Relaxed surfaces of MgS (P4)

Miller indices refer to the conventional cell with roughly a = 11.7 Å, c = 10.4 Å. A slab's termination, or an adsorbate's site, needn't be the most stable one. Unless it was free, the lattice is the bulk crystal's, which may come from another functional.

A (001) slab (39 Mg and 39 S atoms), relaxed in r2SCAN with the first 39 atoms held:
78
Lattice="11.6627 0 0 0 11.6627 0 0 0 22.3078" pbc="T T F"
S 0 0 9.717
Mg 5.831 0 9.842
S 3.526 1.167 9.822
S 6.985 2.364 9.811
Mg 4.653 3.471 9.839
S 10.496 3.526 9.822
S 2.364 4.678 9.811
Mg 8.192 4.653 9.839
Mg 0 5.831 9.842
S 5.831 5.831 9.827
Mg 3.471 7.01 9.839
S 9.299 6.985 9.811
S 1.167 8.137 9.822
Mg 7.01 8.192 9.839
S 4.678 9.299 9.811
S 8.137 10.496 9.822
Mg 9.397 1.153 9.881
Mg 1.153 2.266 9.881
Mg 10.51 9.397 9.881
Mg 2.266 10.51 9.881
Mg 5.831 5.831 12.244
S 5.831 0 12.443
Mg 3.41 1.074 12.41
S 9.25 1.258 12.433
Mg 7.012 2.334 12.428
S 1.258 2.413 12.433
Mg 10.589 3.41 12.41
Mg 2.334 4.651 12.428
S 0 5.831 12.443
Mg 9.329 7.012 12.428
Mg 1.074 8.253 12.41
S 10.405 9.25 12.433
Mg 4.651 9.329 12.428
S 2.413 10.405 12.433
Mg 8.253 10.589 12.41
S 4.723 3.543 12.495
S 8.12 4.723 12.495
S 3.543 6.94 12.495
S 6.94 8.12 12.495
S 5.831 0 7.179
S 9.315 1.179 7.166
S 1.179 2.348 7.166
S 4.67 3.498 7.168
S 8.165 4.67 7.168
S 0 5.831 7.179
S 3.498 6.992 7.168
S 6.992 8.165 7.168
S 10.483 9.315 7.166
S 2.348 10.483 7.166
Mg 0 0 7.297
Mg 3.494 1.159 7.311
Mg 7.001 2.335 7.315
Mg 10.503 3.494 7.311
Mg 2.335 4.661 7.315
Mg 5.831 5.831 7.313
Mg 9.328 7.001 7.315
Mg 1.159 8.169 7.311
Mg 4.661 9.328 7.315
Mg 8.169 10.503 7.311
Mg 5.831 0 14.919
Mg 9.54 1.136 14.867
Mg 1.136 2.123 14.867
Mg 4.497 3.214 14.904
Mg 8.448 4.497 14.904
Mg 0 5.831 14.919
Mg 3.214 7.166 14.904
Mg 7.166 8.448 14.904
Mg 10.527 9.54 14.867
Mg 2.123 10.527 14.867
S 3.477 1.009 15.118
S 10.654 3.477 15.118
S 1.009 8.185 15.118
S 8.185 10.654 15.118
S 6.897 2.541 15.218
S 2.541 4.765 15.218
S 9.121 6.897 15.218
S 4.765 9.121 15.218
S 0 0 15.557

A (001) slab (39 Mg and 39 S atoms), relaxed in r2SCAN with the first 39 atoms held:
78
Lattice="11.6627 0 0 0 11.6627 0 0 0 22.364" pbc="T T F"
Mg 5.831 0 9.934
Mg 9.434 1.17 9.889
Mg 1.17 2.229 9.889
Mg 4.546 3.256 9.937
Mg 8.407 4.546 9.937
Mg 0 5.831 9.934
Mg 3.256 7.117 9.937
Mg 7.117 8.407 9.937
Mg 10.493 9.434 9.889
Mg 2.229 10.493 9.889
S 3.49 1.061 9.956
S 6.963 2.441 9.963
S 10.602 3.49 9.956
S 2.441 4.7 9.963
S 9.222 6.963 9.963
S 1.061 8.172 9.956
S 4.7 9.222 9.963
S 8.172 10.602 9.956
S 0 0 10.063
S 5.831 0 12.534
S 9.304 1.218 12.546
S 1.218 2.359 12.546
S 4.701 3.546 12.483
S 8.117 4.701 12.483
S 0 5.831 12.534
S 3.546 6.962 12.483
S 6.962 8.117 12.483
S 10.445 9.304 12.546
S 2.359 10.445 12.546
Mg 0 0 12.555
Mg 3.474 1.117 12.57
Mg 7.008 2.335 12.552
Mg 10.546 3.474 12.57
Mg 2.335 4.655 12.552
Mg 9.328 7.008 12.552
Mg 1.117 8.189 12.57
Mg 4.655 9.328 12.552
Mg 8.189 10.546 12.57
Mg 5.831 5.831 12.742
Mg 5.831 5.831 7.224
S 5.831 0 7.338
S 9.213 1.319 7.324
S 1.319 2.45 7.324
S 0 5.831 7.338
S 10.344 9.213 7.324
S 2.45 10.344 7.324
Mg 3.366 1.006 7.398
Mg 10.657 3.366 7.398
S 4.749 3.551 7.402
S 8.111 4.749 7.402
S 3.551 6.914 7.402
S 6.914 8.111 7.402
Mg 1.006 8.297 7.398
Mg 8.297 10.657 7.398
Mg 6.992 2.348 7.459
Mg 2.348 4.671 7.459
Mg 9.314 6.992 7.459
Mg 4.671 9.314 7.459
Mg 5.831 0 15.024
Mg 9.327 1.178 15.025
Mg 1.178 2.335 15.025
Mg 4.662 3.489 15.017
Mg 8.174 4.662 15.017
Mg 0 5.831 15.024
Mg 3.489 7.001 15.017
Mg 7.001 8.174 15.017
Mg 10.485 9.327 15.025
Mg 2.335 10.485 15.025
S 0 0 15.194
S 3.509 1.165 15.196
S 6.992 2.347 15.207
S 10.497 3.509 15.196
S 2.347 4.671 15.207
S 9.316 6.992 15.207
S 1.165 8.154 15.196
S 4.671 9.316 15.207
S 8.154 10.497 15.196
S 5.831 5.831 15.265

A (120) slab (78 Mg and 78 S atoms), relaxed in r2SCAN with the first 78 atoms held:
156
Lattice="10.4079 0 0 0 26.0787 0 0 0 22.5366" pbc="T T F"
Mg 2.592 13.041 9.62
S 2.618 0.079 9.809
S 0.065 2.576 9.825
S 5.138 2.597 9.833
S 2.618 5.135 9.811
Mg 2.544 23.38 9.841
S 0.003 23.584 9.844
S 7.789 0.026 9.868
Mg 7.817 2.606 9.921
Mg 5.206 5.209 9.898
S 7.789 5.194 9.865
Mg 10.406 5.208 9.903
S 0.013 7.824 9.89
Mg 2.589 7.824 9.89
S 5.189 7.824 9.89
Mg 7.82 7.824 9.89
Mg 5.206 10.438 9.882
Mg 10.406 10.439 9.878
S 7.789 10.454 9.916
Mg 7.817 13.041 9.86
S 5.138 13.05 9.948
S 7.789 15.622 9.913
Mg 5.206 15.655 9.897
Mg 10.406 15.659 9.898
S 0.003 18.142 9.937
S 5.2 18.209 9.925
Mg 2.544 18.346 9.94
Mg 7.859 18.321 9.909
S 2.718 20.863 9.89
Mg 5.209 20.863 9.89
S 7.695 20.863 9.89
Mg 7.859 23.405 9.872
S 5.2 23.517 9.856
Mg 5.206 26.071 9.884
Mg 10.406 26.066 9.883
S 2.618 10.513 9.97
S 0.065 13.071 9.956
S 2.618 15.568 9.972
Mg 2.592 2.606 10.161
S 0.003 5.17 12.385
Mg 2.544 20.913 12.407
Mg 7.859 20.881 12.433
Mg 10.388 23.432 12.376
S 2.611 23.511 12.4
Mg 5.224 23.471 12.443
S 0.013 0 12.498
Mg 2.589 0 12.498
S 5.189 0 12.498
Mg 7.82 0 12.498
S 7.8 2.584 12.486
S 5.2 5.181 12.452
S 2.611 7.725 12.459
Mg 10.388 7.701 12.537
Mg 5.224 7.768 12.498
S 7.8 7.836 12.474
Mg 2.592 10.161 12.496
Mg 7.817 10.401 12.497
S 0.065 10.497 12.466
S 5.138 10.489 12.488
Mg 5.397 13.039 12.498
S 7.805 13.039 12.498
Mg 10.222 13.039 12.498
S 0.065 15.582 12.53
S 5.138 15.589 12.509
Mg 7.817 15.678 12.5
Mg 2.592 15.918 12.5
S 7.8 18.243 12.522
Mg 5.224 18.311 12.498
S 2.611 18.353 12.538
Mg 10.388 18.378 12.46
S 5.2 20.897 12.545
S 7.8 23.495 12.511
S 2.611 2.568 12.597
Mg 5.224 2.608 12.554
Mg 10.388 2.646 12.621
Mg 2.544 5.166 12.59
Mg 7.859 5.198 12.564
S 0.003 20.909 12.612
S 10.368 20.725 6.773
S 0.16 0.262 7.043
S 5.039 0.137 7.097
S 5.062 5.121 7.122
S 0.14 5.157 7.134
S 2.6 13.023 7.127
S 5.238 20.817 7.143
S 7.802 2.66 7.15
S 7.801 7.782 7.212
S 2.603 7.984 7.231
S 5.222 10.454 7.243
S 0.013 15.604 7.23
S 5.185 15.608 7.242
S 2.577 23.32 7.185
S 7.83 23.527 7.193
S 10.387 10.455 7.256
S 7.805 13.035 7.264
S 2.612 18.202 7.291
S 7.788 18.185 7.265
Mg 5.43 2.558 7.424
Mg 10.188 2.642 7.416
Mg 7.771 5.223 7.395
Mg 2.607 5.573 7.425
Mg 5.223 7.883 7.41
Mg 10.383 7.875 7.412
Mg 2.604 10.514 7.419
Mg 7.802 10.477 7.42
Mg 5.221 13.09 7.406
Mg 10.388 13.096 7.398
Mg 2.592 15.705 7.428
Mg 7.812 15.686 7.426
Mg 5.21 18.281 7.441
Mg 2.505 20.752 7.428
Mg 7.863 20.767 7.414
Mg 5.232 23.314 7.395
Mg 2.568 25.715 7.401
Mg 7.953 26.015 7.385
Mg 10.391 18.323 7.47
Mg 10.38 23.052 7.464
Mg 5.21 0.003 15.009
Mg 5.212 5.125 15.008
Mg 2.524 7.554 15.036
Mg 7.895 7.677 15.033
Mg 0.003 10.439 14.979
Mg 5.204 10.399 14.984
S 2.617 10.637 14.987
Mg 7.801 13.04 15.028
Mg 5.217 15.692 14.995
Mg 10.396 15.7 15.004
Mg 7.816 18.334 15.023
Mg 2.594 18.411 15.03
Mg 5.207 20.946 15.017
Mg 10.406 20.962 15.03
Mg 2.598 23.519 14.952
Mg 7.812 23.515 15.007
Mg 10.399 26.071 15.017
Mg 2.51 2.621 15.123
Mg 7.881 2.661 15.065
S 7.651 5.224 15.114
S 5.15 7.915 15.093
S 0.035 8.01 15.095
S 7.787 10.496 15.104
S 0.039 13.062 15.092
S 5.166 13.073 15.08
S 2.604 15.573 15.07
S 7.805 15.622 15.139
S 5.202 23.476 15.13
S 2.636 26.052 15.145
S 7.775 26.056 15.133
S 10.393 2.44 15.174
S 5.23 2.538 15.153
S 2.769 5.147 15.152
S 0.019 18.225 15.173
S 5.186 18.228 15.159
S 2.616 20.909 15.2
S 7.793 20.859 15.198
S 0.004 23.501 15.164
Mg 2.606 13.082 15.261

A (110) slab (78 Mg and 78 S atoms), relaxed in r2SCAN with the first 70 atoms held:
156
Lattice="10.4079 0 0 0 16.4936 0 0 0 30.065" pbc="T T F"
S 7.8 6.579 12.089
Mg 5.206 14.853 12.103
S 7.789 14.857 12.139
Mg 10.406 14.855 12.099
S 2.611 6.529 12.189
Mg 5.224 6.58 12.161
Mg 10.388 6.595 12.237
S 2.618 14.896 12.209
Mg 2.592 0.912 12.677
S 0.003 9.064 12.811
Mg 7.817 0.836 12.904
S 5.2 9.054 12.878
S 0.065 0.834 13.005
S 5.138 0.817 12.991
Mg 2.544 8.995 13.004
Mg 7.859 9.033 12.989
S 2.611 11.465 13.689
Mg 5.224 11.493 13.74
S 7.8 11.565 13.739
S 2.618 3.198 13.809
Mg 5.206 3.304 13.766
S 7.789 3.267 13.77
Mg 10.406 3.308 13.769
Mg 10.388 11.417 13.755
Mg 2.592 13.764 14.495
S 0.003 5.651 14.59
S 5.2 5.718 14.6
Mg 7.859 5.829 14.62
Mg 7.817 13.991 14.571
S 0.065 14.092 14.572
S 5.138 14.078 14.59
Mg 2.544 5.844 14.658
Mg 5.397 0 15.407
S 7.805 0 15.407
Mg 10.222 0 15.407
S 2.718 8.247 15.407
Mg 5.209 8.247 15.407
S 7.695 8.247 15.407
S 0.065 2.402 16.241
S 5.138 2.416 16.223
Mg 7.817 2.503 16.243
Mg 2.544 10.65 16.155
Mg 7.859 10.664 16.193
S 0.003 10.843 16.224
S 5.2 10.776 16.214
Mg 2.592 2.73 16.319
Mg 5.206 13.189 17.048
S 7.789 13.226 17.043
Mg 10.406 13.186 17.045
S 2.618 13.296 17.004
S 7.8 4.929 17.075
S 2.611 5.029 17.125
Mg 5.224 5.001 17.074
Mg 10.388 5.077 17.058
Mg 2.544 7.498 17.81
Mg 7.859 7.46 17.824
S 0.065 15.659 17.808
S 5.138 15.677 17.823
S 5.2 7.44 17.936
Mg 7.817 15.658 17.909
S 0.003 7.43 18.003
Mg 2.592 15.581 18.137
S 2.618 1.597 18.605
Mg 10.388 9.898 18.577
S 2.611 9.965 18.625
Mg 5.206 1.641 18.711
S 7.789 1.637 18.674
Mg 10.406 1.638 18.715
Mg 5.224 9.914 18.653
S 7.8 9.915 18.725
S 7.801 8.976 6.405
S 2.867 0.212 6.857
S 7.565 0.177 6.923
Mg 5.215 0.367 7.243
Mg 9.853 8.676 7.442
Mg 5.774 8.677 7.486
Mg 2.541 2.401 7.875
Mg 7.871 2.369 7.931
S 10.406 2.645 7.893
S 0.178 10.883 7.889
S 5.016 10.881 7.881
S 5.217 2.705 7.983
Mg 7.817 10.946 7.962
Mg 2.598 11.037 8.323
S 2.621 5.037 8.747
S 7.794 5.012 8.759
S 7.798 13.202 8.78
Mg 10.404 4.808 8.905
S 2.607 13.324 8.906
Mg 5.212 4.876 8.96
Mg 5.206 13.266 8.999
Mg 10.405 13.289 8.992
Mg 2.525 15.847 9.077
Mg 7.853 15.791 9.153
S 0.022 7.398 9.351
S 5.188 7.421 9.418
S 5.205 15.673 9.632
S 10.4 15.654 9.665
Mg 2.583 7.25 9.817
Mg 7.836 7.258 9.757
Mg 10.393 1.66 10.194
S 7.792 9.808 10.249
Mg 5.224 1.692 10.339
S 2.602 1.69 10.364
S 2.614 9.748 10.397
S 7.81 1.651 10.476
Mg 0.017 9.921 10.467
Mg 5.185 9.928 10.469
Mg 2.586 4.11 11.188
Mg 7.823 4.087 11.208
S 0.009 4.168 11.319
S 5.195 4.155 11.343
S 0.001 12.337 11.317
S 5.201 12.336 11.315
Mg 2.591 12.53 11.319
Mg 7.815 12.473 11.26
S 0.005 4.118 19.457
S 5.198 4.133 19.473
Mg 7.81 4.123 19.542
Mg 2.597 12.334 19.534
Mg 7.81 12.342 19.526
S 0.007 12.466 19.507
S 5.196 12.458 19.497
Mg 2.597 4.151 19.558
S 7.79 6.63 20.453
Mg 0.001 6.68 20.486
S 2.618 6.65 20.451
Mg 5.203 6.659 20.54
S 2.602 14.886 20.54
S 7.805 14.894 20.46
Mg 5.212 14.848 20.654
Mg 10.4 14.838 20.665
Mg 2.603 0.916 21.013
Mg 7.803 0.898 21.022
Mg 2.59 9.146 20.973
Mg 7.817 9.124 21.036
S 0.007 0.843 21.182
S 5.196 0.848 21.194
S 0.007 9.144 21.192
S 5.197 9.132 21.184
Mg 10.404 3.336 21.837
Mg 5.208 3.329 21.851
Mg 5.206 11.552 21.854
Mg 10.405 11.551 21.854
S 2.599 3.178 21.978
S 7.808 3.162 22.005
S 2.607 11.418 21.997
S 7.801 11.422 22.005
Mg 2.596 5.506 22.63
Mg 7.81 5.487 22.633
Mg 2.602 13.688 22.716
Mg 7.805 13.709 22.673
S 0.001 5.602 22.879
S 5.203 5.587 22.909
S 5.209 13.816 22.972
S 10.403 13.811 22.982
